Relaxed point defects in OAl2C7Si6 (Pmc21)

Each is one defect in a periodic cell, named by the atoms that it adds and removes. Nearby atoms may have rearranged, and its site needn't be the most stable one. Unless it was free, the lattice is the bulk crystal's, which may come from another functional.

O in place of one Al atom (Al23C84O13Si72, charge -4, atomic moments summing to 0.5 μB), loosely relaxed in r2SCAN:
192
Lattice="0 0 -10.1225 9.3305 0 -5.0613 0 -21.3961 0" pbc="T T T"
C 9.312 -4.519 -15.149
O 8.07 -20.882 -14.376
Al 6.565 -20.48 -13.461
Si 6.226 -15.108 -13.264
Si 7.784 -12.467 -13.259
Si 6.222 -9.811 -13.258
Si 7.768 -7.158 -13.255
Si 6.208 -4.512 -13.254
Al 7.774 -1.864 -13.306
Si 9.313 -4.515 -13.248
Si 7.76 -17.818 -13.143
O 6.221 -0.902 -12.698
C 6.21 -16.837 -12.629
C 4.675 -14.21 -12.636
C 7.787 -14.223 -12.628
C 6.228 -11.58 -12.633
C 4.663 -8.941 -12.631
C 7.776 -8.941 -12.631
C 6.208 -6.305 -12.627
C 9.324 -6.308 -12.625
C 4.654 -3.661 -12.613
C 7.752 -3.701 -12.605
O 9.316 -1.148 -12.61
C 7.454 -19.359 -12.211
Al 5.481 -19.316 -11.23
Al 1.734 -19.512 -10.947
Al 3.026 -0.934 -10.755
Al 6.21 -0.93 -10.781
Al 9.307 -0.935 -10.798
Si 3.176 -16.921 -10.747
Si 6.286 -16.831 -10.714
Si 1.574 -14.257 -10.731
Si 4.679 -14.225 -10.733
Si 7.795 -14.214 -10.723
Si 3.115 -11.579 -10.729
Si 6.225 -11.571 -10.728
Si 1.557 -8.92 -10.727
Si 4.661 -8.915 -10.728
Si 7.774 -8.915 -10.728
Si 6.207 -6.253 -10.725
Si 9.323 -6.256 -10.722
Si 3.096 -6.244 -10.723
Si 4.641 -3.58 -10.732
Si 7.757 -3.587 -10.729
Si 1.498 -3.545 -10.705
Al 7.937 -19.506 -10.429
O 2.944 -20.626 -10.169
C 4.624 -1.8 -10.215
C 7.744 -1.829 -10.183
O 6.255 -20.602 -10.074
C 4.761 -17.756 -10.145
C 1.61 -17.749 -10.096
C 0.016 -15.114 -10.095
C 3.139 -15.11 -10.114
C 6.239 -15.053 -10.092
C 1.565 -12.461 -10.104
C 4.67 -12.441 -10.102
C 7.785 -12.432 -10.101
C 0.003 -9.806 -10.102
C 3.109 -9.804 -10.101
C 6.219 -9.796 -10.101
C 1.551 -7.157 -10.096
C 4.653 -7.149 -10.098
C 7.766 -7.15 -10.098
C 3.081 -4.478 -10.094
C 6.195 -4.495 -10.093
C 9.319 -4.499 -10.089
C 1.463 -1.788 -10.125
C 7.837 -17.591 -9.983
Al 3.003 -20.457 -8.354
Si 4.679 -17.834 -8.254
Al 4.645 -1.85 -8.285
Al 7.802 -1.844 -8.254
Al 6.153 -20.443 -8.216
Si 1.536 -17.809 -8.211
Si 7.801 -17.764 -8.153
Si 0.008 -15.132 -8.195
Si 3.121 -15.142 -8.214
Si 6.233 -15.138 -8.19
Si 1.565 -12.475 -8.2
Si 4.673 -12.475 -8.199
Si 7.784 -12.473 -8.198
Si 0.003 -9.813 -8.198
Si 3.113 -9.816 -8.197
Si 6.223 -9.815 -8.198
Si 1.552 -7.158 -8.192
Si 4.662 -7.161 -8.194
Si 7.771 -7.154 -8.194
Si 3.1 -4.511 -8.191
Si 6.21 -4.503 -8.194
Si 9.32 -4.499 -8.189
Al 1.508 -1.883 -8.199
O 9.326 -0.92 -7.828
C 4.556 -19.586 -7.691
C 7.744 -19.564 -7.721
O 6.194 -0.884 -7.654
C 1.536 -19.538 -7.586
C 0.002 -16.873 -7.555
C 3.129 -16.901 -7.602
C 1.57 -14.234 -7.575
C 4.675 -14.239 -7.574
C 7.79 -14.238 -7.567
C 0.01 -11.584 -7.572
C 3.118 -11.588 -7.572
C 6.228 -11.589 -7.571
C 1.558 -8.942 -7.57
C 4.668 -8.946 -7.571
C 7.777 -8.941 -7.57
C 3.112 -6.306 -7.567
C 6.213 -6.301 -7.567
C 9.327 -6.297 -7.565
C 7.761 -3.683 -7.56
O 3.098 -0.886 -7.647
C 6.226 -16.901 -7.548
C 1.555 -3.717 -7.54
C 4.654 -3.663 -7.549
Al 4.611 -19.54 -5.765
Al 7.886 -19.684 -5.668
Al 1.503 -19.543 -5.667
Si 3.127 -16.869 -5.703
Si 0.027 -16.846 -5.657
Si 1.575 -14.217 -5.67
Si 4.685 -14.239 -5.672
Si 7.795 -14.25 -5.664
Si 0.009 -11.57 -5.667
Si 3.121 -11.575 -5.669
Si 6.23 -11.582 -5.668
Si 1.556 -8.918 -5.667
Si 4.665 -8.924 -5.667
Si 7.776 -8.923 -5.666
Si 3.105 -6.261 -5.661
Si 6.207 -6.269 -5.662
Si 9.327 -6.263 -5.66
Si 1.546 -3.599 -5.669
Si 4.651 -3.598 -5.661
Si 7.76 -3.628 -5.679
Al 3.091 -0.956 -5.741
Al 6.206 -0.964 -5.713
Si 6.251 -16.926 -5.649
O 6.016 -20.573 -5.328
O 3.086 -20.565 -5.168
Al 9.182 -0.689 -5.153
C 1.574 -17.669 -5.053
C 4.662 -17.706 -5.073
C 3.127 -15.079 -5.051
C 7.726 -1.917 -5.134
C 1.549 -1.833 -5.148
C 4.636 -1.829 -5.127
O 0.076 -20.575 -5.034
C 7.797 -17.811 -4.961
C 0.026 -15.054 -5.034
C 6.242 -15.105 -5.043
C 7.786 -12.456 -5.041
C 1.568 -12.435 -5.042
C 4.677 -12.448 -5.043
C 0.002 -9.796 -5.041
C 3.112 -9.802 -5.04
C 6.223 -9.806 -5.041
C 1.55 -7.154 -5.036
C 4.656 -7.164 -5.035
C 7.769 -7.16 -5.037
C 3.098 -4.505 -5.024
C 6.198 -4.522 -5.034
Al 3.188 -20.454 -3.256
Si 1.603 -17.761 -3.19
Si 4.69 -17.81 -3.218
Al 1.504 -1.841 -3.22
Al 4.667 -1.834 -3.195
Si 0.018 -15.137 -3.127
Si 3.138 -15.129 -3.144
Si 1.565 -12.472 -3.138
Si 4.671 -12.459 -3.139
Si 0.002 -9.812 -3.137
Si 3.109 -9.811 -3.136
Si 1.55 -7.153 -3.132
Si 4.656 -7.158 -3.131
Si 3.093 -4.492 -3.121
C 4.807 -19.644 -2.861
Al 0.076 -20.486 -2.847
C 1.695 -19.501 -2.764
O 3.087 -0.858 -2.59
C 0.041 -16.894 -2.467
C 3.154 -16.889 -2.528
C 1.575 -14.238 -2.511
C 0.008 -11.587 -2.509
C 3.114 -11.58 -2.51
C 1.555 -8.938 -2.509
C 3.102 -6.292 -2.504
C 1.541 -3.651 -2.475
O 0.252 -20.516 -0.893
Si 0.028 -16.936 -0.57
Si 0.009 -11.585 -0.606

O in place of one Si atom (Al24C84O13Si71, charge +2), loosely relaxed in r2SCAN:
192
Lattice="0 0 -10.1225 9.3305 0 -5.0613 0 -21.3961 0" pbc="T T T"
C 9.326 -9.796 -15.166
Al 6.226 -20.45 -13.334
Al 9.329 -20.443 -13.336
Si 7.777 -17.795 -13.26
Si 6.224 -15.128 -13.253
Si 7.78 -12.46 -13.256
Si 6.217 -9.831 -13.262
Si 9.316 -9.77 -13.274
Si 7.807 -7.202 -13.28
Si 6.234 -4.518 -13.264
Al 7.793 -1.883 -13.334
C 7.777 -19.604 -12.73
O 6.227 -0.885 -12.729
C 6.224 -16.909 -12.619
C 4.666 -14.248 -12.624
C 7.785 -14.234 -12.624
C 6.221 -11.591 -12.628
C 4.67 -8.94 -12.637
C 7.768 -8.942 -12.632
C 6.265 -6.294 -12.635
C 4.68 -3.654 -12.62
C 7.814 -3.715 -12.619
Al 1.556 -19.527 -10.812
Al 4.668 -19.525 -10.813
Al 7.775 -19.525 -10.812
Si 3.167 -6.228 -10.754
Si 1.556 -3.58 -10.753
Al 3.116 -0.934 -10.807
Al 6.217 -0.94 -10.805
Si 3.111 -16.887 -10.718
Si 6.222 -16.884 -10.717
Si 1.555 -14.242 -10.723
Si 4.665 -14.24 -10.721
Si 7.779 -14.237 -10.722
Si 3.111 -11.595 -10.726
Si 6.221 -11.589 -10.726
Si 1.556 -8.989 -10.749
Si 4.673 -8.933 -10.74
Si 7.774 -8.931 -10.726
Si 6.234 -6.258 -10.729
Si 4.675 -3.585 -10.738
Si 7.781 -3.604 -10.739
C 1.555 -7.144 -10.45
O 3.113 -20.537 -10.192
O 6.221 -20.541 -10.191
C 1.556 -1.791 -10.219
C 4.665 -1.8 -10.197
C 7.777 -1.805 -10.229
C 1.556 -17.742 -10.076
C 4.667 -17.741 -10.077
C 7.776 -17.741 -10.077
C 0.001 -15.107 -10.093
C 3.11 -15.107 -10.093
C 6.221 -15.103 -10.094
C 1.555 -12.454 -10.097
C 4.664 -12.451 -10.095
C 7.779 -12.452 -10.099
C 3.115 -9.796 -10.104
C 6.221 -9.802 -10.103
C 4.668 -7.151 -10.111
C 7.779 -7.145 -10.106
C 0.008 -4.48 -10.107
C 3.104 -4.48 -10.107
C 6.222 -4.486 -10.102
Al 3.112 -20.443 -8.274
Al 6.216 -20.45 -8.273
Al 9.328 -20.442 -8.273
Al 4.651 -1.882 -8.274
Al 7.77 -1.859 -8.301
Al 1.556 -1.842 -8.295
Si 1.556 -17.796 -8.198
Si 4.665 -17.795 -8.198
Si 7.773 -17.795 -8.199
Si 0.003 -15.131 -8.191
Si 3.108 -15.131 -8.191
Si 6.217 -15.128 -8.192
Si 1.555 -12.465 -8.196
Si 4.66 -12.46 -8.194
Si 7.774 -12.48 -8.195
Si 3.124 -9.769 -8.212
Si 6.223 -9.831 -8.201
Si 9.317 -9.83 -8.199
Si 4.636 -7.202 -8.218
Si 7.748 -7.177 -8.201
Si 0.058 -4.521 -8.218
Si 3.056 -4.518 -8.218
Si 6.21 -4.518 -8.202
Si 9.328 -4.487 -8.201
O 1.549 -7.181 -7.952
C 1.556 -19.607 -7.671
C 4.666 -19.605 -7.669
C 7.771 -19.607 -7.671
O 0.004 -0.871 -7.668
O 3.109 -0.871 -7.668
O 6.216 -0.884 -7.668
O 9.322 -0.87 -7.67
C 0.002 -16.912 -7.558
C 3.11 -16.912 -7.557
C 6.218 -16.909 -7.558
C 1.555 -14.237 -7.563
C 4.656 -14.234 -7.563
C 7.775 -14.248 -7.563
C 6.219 -11.591 -7.567
C 0.025 -11.543 -7.565
C 3.085 -11.542 -7.565
C 4.673 -8.941 -7.57
C 7.771 -8.94 -7.576
C 1.553 -8.773 -7.551
C 0.125 -6.356 -7.551
C 6.179 -6.294 -7.571
C 9.32 -6.283 -7.602
C 4.631 -3.713 -7.558
C 7.764 -3.655 -7.559
C 1.557 -3.638 -7.559
C 2.997 -6.347 -7.548
Al 1.556 -19.526 -5.752
Al 4.668 -19.525 -5.75
Al 7.774 -19.525 -5.752
Si 0.001 -16.886 -5.656
Si 3.111 -16.886 -5.656
Si 6.22 -16.884 -5.656
Si 1.555 -14.239 -5.659
Si 4.662 -14.237 -5.66
Si 7.777 -14.239 -5.66
Si 0.006 -11.584 -5.66
Si 3.104 -11.584 -5.66
Si 6.219 -11.589 -5.665
Si 9.329 -11.596 -5.665
Si 4.668 -8.93 -5.664
Si 7.767 -8.933 -5.679
Si 6.208 -6.257 -5.668
Si 9.275 -6.228 -5.692
Si 1.557 -3.583 -5.673
Si 4.662 -3.604 -5.677
Si 7.767 -3.585 -5.677
Al 0.002 -0.933 -5.746
Al 3.11 -0.933 -5.746
Al 6.225 -0.94 -5.744
Al 9.325 -0.934 -5.746
Si 1.555 -8.907 -5.624
Si 0.02 -6.269 -5.623
Si 3.094 -6.269 -5.622
C 4.666 -1.805 -5.167
O -0.001 -20.537 -5.13
O 3.113 -20.537 -5.13
O 6.222 -20.542 -5.13
O 9.329 -20.537 -5.131
C 1.556 -1.792 -5.148
C 7.777 -1.801 -5.135
C 1.556 -17.742 -5.015
C 4.667 -17.741 -5.015
C 7.775 -17.741 -5.016
C 0.001 -15.107 -5.032
C 3.11 -15.107 -5.032
C 6.22 -15.103 -5.033
C 1.555 -12.455 -5.033
C 4.661 -12.452 -5.038
C 7.777 -12.452 -5.034
C 0.003 -9.797 -5.042
C 3.107 -9.797 -5.041
C 6.22 -9.802 -5.041
C 7.774 -7.151 -5.049
C 1.558 -7.145 -5.021
C 4.664 -7.147 -5.042
C 0.006 -4.485 -5.042
C 3.107 -4.485 -5.04
C 6.22 -4.486 -5.04
Al 3.114 -20.442 -3.212
Al 4.673 -1.859 -3.239
Al 1.556 -1.845 -3.224
Si 1.556 -17.798 -3.137
Si 4.669 -17.795 -3.137
Si 0 -15.137 -3.129
Si 3.111 -15.137 -3.129
Si 1.555 -12.48 -3.131
Si 4.666 -12.481 -3.134
Si 3.125 -9.83 -3.137
Si 1.558 -7.16 -3.135
Si 4.694 -7.177 -3.141
Si 3.116 -4.487 -3.139
C 1.556 -19.609 -2.609
C 4.671 -19.607 -2.609
O 3.121 -0.87 -2.609
C 0 -16.917 -2.496
C 3.112 -16.917 -2.496
C 1.556 -14.25 -2.502
C -0.001 -11.59 -2.505
C 3.111 -11.59 -2.505
C 1.555 -8.935 -2.535
C 3.124 -6.283 -2.537
C 1.557 -3.648 -2.504
Si 0.001 -16.887 -0.595

O in place of one Si atom (Al24C84O13Si71, charge -2), loosely relaxed in r2SCAN:
192
Lattice="0 0 -10.1225 9.3305 0 -5.0613 0 -21.3961 0" pbc="T T T"
C 9.325 -9.794 -15.168
C 9.324 -4.464 -15.17
Al 7.661 -1.934 -13.417
Al 9.308 -20.558 -13.265
Al 6.242 -20.44 -13.303
Si 7.759 -12.452 -13.257
Si 6.209 -9.799 -13.266
Si 9.325 -9.803 -13.264
Si 7.773 -7.141 -13.268
Si 6.204 -4.52 -13.275
Si 7.794 -17.76 -13.214
Si 6.22 -15.13 -13.246
Si 9.298 -15.148 -13.217
O 9.027 -0.995 -12.796
C 7.809 -19.58 -12.696
O 6.179 -0.862 -12.75
C 6.182 -16.909 -12.622
C 9.158 -16.804 -12.559
C 4.652 -14.244 -12.642
C 7.751 -14.197 -12.625
C 6.203 -11.569 -12.637
C 9.322 -11.575 -12.634
C 4.652 -8.927 -12.641
C 7.771 -8.924 -12.641
C 6.206 -6.294 -12.645
C 7.74 -3.685 -12.63
Al 1.585 -19.535 -10.765
Al 4.683 -19.527 -10.784
Al 7.785 -19.517 -10.765
Si 9.308 -16.89 -10.771
Si 4.67 -3.593 -10.774
Si 7.784 -3.561 -10.752
Al 3.118 -0.947 -10.769
Al 6.26 -0.946 -10.825
Si 3.18 -16.878 -10.737
Si 6.252 -16.883 -10.723
Si 1.549 -14.231 -10.729
Si 4.669 -14.228 -10.737
Si 7.781 -14.237 -10.726
Si 3.103 -11.574 -10.733
Si 6.216 -11.573 -10.732
Si 9.325 -11.577 -10.731
Si 1.549 -8.91 -10.735
Si 4.658 -8.91 -10.737
Si 7.772 -8.913 -10.737
Si 3.103 -6.241 -10.736
Si 6.22 -6.25 -10.742
Si 9.329 -6.242 -10.74
Si 1.552 -3.557 -10.719
C 4.703 -1.808 -10.27
O 6.215 -20.53 -10.163
C 1.556 -1.764 -10.156
C 7.834 -1.759 -10.222
O 3.121 -20.523 -10.144
O 9.25 -20.5 -10.064
C 4.716 -17.734 -10.084
C 0.001 -15.083 -10.072
C 3.113 -15.094 -10.123
C 6.221 -15.098 -10.098
C 1.55 -12.449 -10.104
C 4.66 -12.45 -10.106
C 7.772 -12.45 -10.099
C 3.104 -9.794 -10.108
C 6.214 -9.793 -10.108
C 9.326 -9.797 -10.107
C 1.55 -7.134 -10.109
C 4.66 -7.133 -10.111
C 7.775 -7.139 -10.113
C 3.109 -4.464 -10.109
C 6.224 -4.474 -10.116
C 7.782 -17.736 -10.027
C 1.721 -17.755 -9.922
O 2.17 -17.934 -8.467
Al 4.766 -1.923 -8.355
Al 7.814 -1.849 -8.304
Al 3.096 -20.474 -8.219
Al 6.207 -20.45 -8.241
Al 9.31 -20.445 -8.213
Si 4.72 -17.803 -8.218
Si 3.066 -15.136 -8.233
Si 6.222 -15.137 -8.194
Si 1.541 -12.47 -8.198
Si 4.65 -12.48 -8.201
Si 7.772 -12.475 -8.197
Si 3.102 -9.807 -8.204
Si 6.211 -9.811 -8.204
Si 9.326 -9.812 -8.203
Si 7.775 -7.156 -8.208
Si 1.551 -7.139 -8.205
Si 4.656 -7.143 -8.207
Si 0.004 -4.46 -8.202
Si 3.1 -4.46 -8.203
Si 6.226 -4.519 -8.214
Al 1.563 -1.631 -8.188
Si 7.794 -17.805 -8.149
C 3.105 -16.961 -7.708
O 3.404 -0.972 -7.744
O 6.259 -0.864 -7.688
C 4.644 -19.58 -7.648
C 7.755 -19.601 -7.601
C 4.643 -14.273 -7.576
C 1.537 -14.238 -7.57
C 7.773 -14.248 -7.559
C 3.101 -11.586 -7.576
C 6.208 -11.594 -7.575
C 9.326 -11.587 -7.572
C 1.55 -8.923 -7.579
C 4.656 -8.928 -7.58
C 7.771 -8.937 -7.578
C 0.001 -6.261 -7.582
C 3.101 -6.261 -7.583
C 6.223 -6.295 -7.584
C 9.328 -6.279 -7.581
C 4.692 -3.679 -7.57
C 7.775 -3.658 -7.585
C 1.553 -3.565 -7.573
C 6.239 -16.902 -7.541
C 1.548 -20.797 -7.236
Al 0.07 -0.845 -5.858
Al 3.035 -0.834 -5.872
Al 6.181 -0.943 -5.762
Al 1.533 -19.64 -5.746
Al 4.666 -19.53 -5.716
Al 7.782 -19.524 -5.687
Si 3.058 -16.944 -5.722
Si 4.654 -14.253 -5.671
Si 1.542 -14.246 -5.668
Si 7.774 -14.236 -5.654
Si 3.101 -11.58 -5.673
Si 6.211 -11.581 -5.671
Si 9.323 -11.575 -5.668
Si 1.549 -8.912 -5.675
Si 4.656 -8.914 -5.677
Si 7.769 -8.913 -5.675
Si 3.102 -6.241 -5.679
Si 6.211 -6.249 -5.681
Si 9.328 -6.242 -5.675
Si 1.553 -3.554 -5.687
Si 4.65 -3.556 -5.693
Si 7.764 -3.593 -5.712
Al 9.326 -0.945 -5.711
Si 6.231 -16.883 -5.642
C 4.603 -1.752 -5.166
C 7.739 -1.805 -5.207
O 6.23 -20.527 -5.1
C 1.533 -17.806 -5.061
C 3.095 -15.142 -5.07
C 4.656 -7.138 -5.052
C 7.77 -7.134 -5.05
C 0.003 -4.471 -5.051
C 3.101 -4.47 -5.052
C 6.209 -4.472 -5.055
C 1.556 -1.79 -5.141
O 3.185 -20.492 -5.02
C 4.658 -17.729 -5.032
C 7.779 -17.734 -4.976
C 0.004 -15.115 -5.008
C 6.218 -15.101 -5.031
C 1.55 -12.457 -5.043
C 4.654 -12.463 -5.047
C 7.768 -12.446 -5.041
C 3.103 -9.799 -5.048
C 6.211 -9.797 -5.048
C 1.551 -7.137 -5.049
Al 3.127 -20.446 -3.17
Si 3.101 -15.147 -3.151
Si 0.004 -4.494 -3.15
Si 3.098 -4.493 -3.151
Al 1.555 -1.845 -3.239
Al 4.622 -1.846 -3.246
Si 1.554 -17.825 -3.146
Si 4.658 -17.795 -3.14
Si 0.006 -15.149 -3.108
Si 1.548 -12.473 -3.14
Si 4.656 -12.468 -3.142
Si 3.102 -9.81 -3.143
Si 4.652 -7.152 -3.147
Si 1.55 -7.15 -3.145
C 1.556 -19.605 -2.557
C 4.683 -19.59 -2.578
O 0.008 -0.857 -2.574
O 3.102 -0.855 -2.577
C 3.097 -16.922 -2.509
C 1.556 -14.245 -2.508
C 3.101 -11.585 -2.514
C 1.548 -8.931 -2.517
C 3.101 -6.276 -2.519
C 4.657 -3.656 -2.526
C 1.551 -3.633 -2.487
C 0.039 -16.933 -2.425
Si 0.043 -16.888 -0.446
O 0.015 -20.521 -0.008

O in place of one Si atom (Al24C84O13Si71, charge -4), loosely relaxed in r2SCAN:
192
Lattice="0 0 -10.1225 9.3305 0 -5.0613 0 -21.3961 0" pbc="T T T"
Al 7.743 -1.908 -13.39
Al 6.278 -20.432 -13.305
Si 6.216 -9.807 -13.259
Si 7.774 -7.149 -13.272
Si 6.21 -4.512 -13.287
Si 7.775 -17.733 -13.202
Si 9.329 -15.179 -13.206
Si 6.219 -15.129 -13.22
Si 7.77 -12.465 -13.241
O 9.211 -1.141 -12.81
O 6.214 -0.861 -12.758
C 4.717 -19.594 -12.658
C 7.843 -19.562 -12.722
C 6.21 -6.297 -12.653
C 9.329 -6.285 -12.652
C 6.175 -16.895 -12.584
C 4.657 -14.237 -12.6
C 7.765 -14.207 -12.611
C 6.213 -11.572 -12.623
C 4.659 -8.931 -12.637
C 7.774 -8.931 -12.639
C 7.747 -3.698 -12.647
C 9.176 -16.831 -12.55
Al 1.557 -19.622 -10.928
Al 7.783 -19.511 -10.79
Si 9.324 -16.893 -10.755
Si 1.555 -3.564 -10.755
Si 4.676 -3.578 -10.779
Si 7.794 -3.545 -10.774
Al 6.264 -0.939 -10.828
Al 4.671 -19.53 -10.747
Si 6.226 -16.884 -10.687
Si 1.555 -14.252 -10.691
Si 4.66 -14.244 -10.695
Si 7.783 -14.242 -10.711
Si 3.108 -11.582 -10.715
Si 6.219 -11.579 -10.719
Si 1.555 -8.912 -10.734
Si 4.664 -8.913 -10.733
Si 7.777 -8.914 -10.735
Si 3.111 -6.24 -10.746
Si 6.225 -6.244 -10.749
Al 3.133 -0.925 -10.741
Si 3.124 -16.912 -10.65
C 4.713 -1.808 -10.253
C 7.861 -1.741 -10.271
O 3.113 -20.508 -10.226
O 6.215 -20.526 -10.162
C 1.55 -17.856 -10.204
C 1.554 -1.788 -10.233
O 9.182 -20.496 -10.059
C 0.001 -15.108 -10.064
C 3.109 -15.111 -10.064
C 6.223 -15.093 -10.066
C 1.555 -12.454 -10.082
C 4.664 -12.447 -10.085
C 7.776 -12.446 -10.084
C 0.001 -9.794 -10.101
C 3.108 -9.795 -10.101
C 6.221 -9.793 -10.102
C 1.555 -7.137 -10.116
C 4.666 -7.136 -10.116
C 7.779 -7.141 -10.117
C 3.115 -4.472 -10.125
C 6.232 -4.472 -10.13
C 4.684 -17.731 -10.028
C 7.772 -17.734 -10.03
O 1.535 -18.817 -9.018
Al 0.252 -20.012 -8.259
Al 4.698 -1.914 -8.329
Al 1.558 -1.764 -8.274
Al 7.801 -1.839 -8.347
Al 9.26 -20.473 -8.236
Al 6.167 -20.434 -8.245
Al 2.845 -19.887 -8.236
Si 7.786 -17.801 -8.158
Si 6.226 -15.126 -8.159
Si 1.555 -12.488 -8.175
Si 4.669 -12.468 -8.18
Si 7.779 -12.473 -8.181
Si 0.001 -9.811 -8.196
Si 3.109 -9.812 -8.196
Si 6.223 -9.808 -8.198
Si 7.781 -7.155 -8.212
Si 1.555 -7.146 -8.21
Si 4.665 -7.149 -8.21
Si 0.003 -4.486 -8.215
Si 3.106 -4.483 -8.214
Si 6.231 -4.516 -8.226
Si 4.685 -17.727 -8.138
Si 3.11 -15.185 -8.145
C 4.614 -19.552 -7.658
O 3.222 -1.197 -7.74
O 6.229 -0.861 -7.698
C 7.731 -19.595 -7.598
C 0.001 -11.579 -7.559
C 3.109 -11.58 -7.559
C 6.226 -11.573 -7.561
C 1.555 -8.928 -7.577
C 4.665 -8.931 -7.577
C 7.781 -8.932 -7.576
C 3.11 -6.283 -7.591
C 6.231 -6.299 -7.591
C 4.698 -3.704 -7.587
C 7.778 -3.65 -7.599
C 1.551 -3.648 -7.587
O 9.308 -0.869 -7.643
C 6.274 -16.89 -7.522
C 3.264 -16.845 -7.492
C 1.555 -14.244 -7.539
C 4.675 -14.213 -7.549
C 7.786 -14.234 -7.539
C 1.579 -20.706 -7.083
Al 0.133 -0.779 -5.95
Al 2.967 -0.765 -5.97
Al 6.174 -0.939 -5.766
Al 4.661 -19.511 -5.723
Al 7.771 -19.53 -5.688
Si 3.119 -16.896 -5.693
Si 0.002 -11.581 -5.656
Si 3.109 -11.581 -5.656
Si 6.22 -11.579 -5.657
Si 1.555 -8.913 -5.673
Si 4.663 -8.914 -5.673
Si 7.776 -8.913 -5.672
Si 0.001 -6.239 -5.688
Si 3.108 -6.238 -5.688
Si 6.214 -6.243 -5.688
Si 7.762 -3.581 -5.717
Si 1.555 -3.536 -5.699
Si 4.645 -3.541 -5.715
Al 9.305 -0.936 -5.693
Si 6.218 -16.883 -5.623
Si 9.315 -16.908 -5.592
Si 1.555 -14.251 -5.64
Si 4.658 -14.243 -5.648
Si 7.781 -14.242 -5.634
Al 1.556 -19.612 -5.54
O 9.328 -20.525 -5.158
C 7.726 -1.811 -5.192
C 4.575 -1.735 -5.212
O 6.23 -20.526 -5.101
C 1.555 -7.138 -5.055
C 4.661 -7.14 -5.056
C 7.774 -7.136 -5.055
C 0.003 -4.474 -5.066
C 3.106 -4.473 -5.066
C 6.206 -4.472 -5.068
C 9.325 -4.472 -5.064
C 1.556 -1.785 -5.136
O 3.263 -20.489 -4.99
C 1.553 -17.734 -5.015
C 4.672 -17.733 -4.967
C 7.76 -17.732 -4.968
C 0.002 -15.101 -4.997
C 3.108 -15.104 -4.998
C 6.22 -15.092 -5.005
C 1.555 -12.451 -5.021
C 4.665 -12.447 -5.023
C 7.776 -12.444 -5.025
C 0.001 -9.796 -5.04
C 3.109 -9.796 -5.04
C 6.219 -9.793 -5.041
Al 4.638 -1.836 -3.287
Al 3.184 -20.472 -3.171
Si 4.658 -7.154 -3.151
Si 1.555 -7.146 -3.151
Si 0.006 -4.488 -3.168
Si 3.104 -4.487 -3.168
Al 1.558 -1.834 -3.243
Si 1.554 -17.809 -3.138
Si 4.661 -17.8 -3.093
Si 0.005 -15.147 -3.105
Si 3.107 -15.149 -3.104
Si 1.556 -12.483 -3.118
Si 4.661 -12.474 -3.119
Si 0.002 -9.814 -3.135
Si 3.108 -9.813 -3.135
C 1.555 -19.657 -2.72
O 3.132 -0.867 -2.579
C 0.019 -16.921 -2.455
C 3.094 -16.924 -2.452
C 1.556 -14.246 -2.473
C 0.005 -11.584 -2.497
C 3.106 -11.583 -2.497
C 1.554 -8.928 -2.516
C 0.001 -6.28 -2.529
C 3.108 -6.278 -2.529
C 1.555 -3.647 -2.513
C 4.663 -3.648 -2.539
Si 0.002 -11.581 -0.592
Si -0.001 -6.241 -0.624
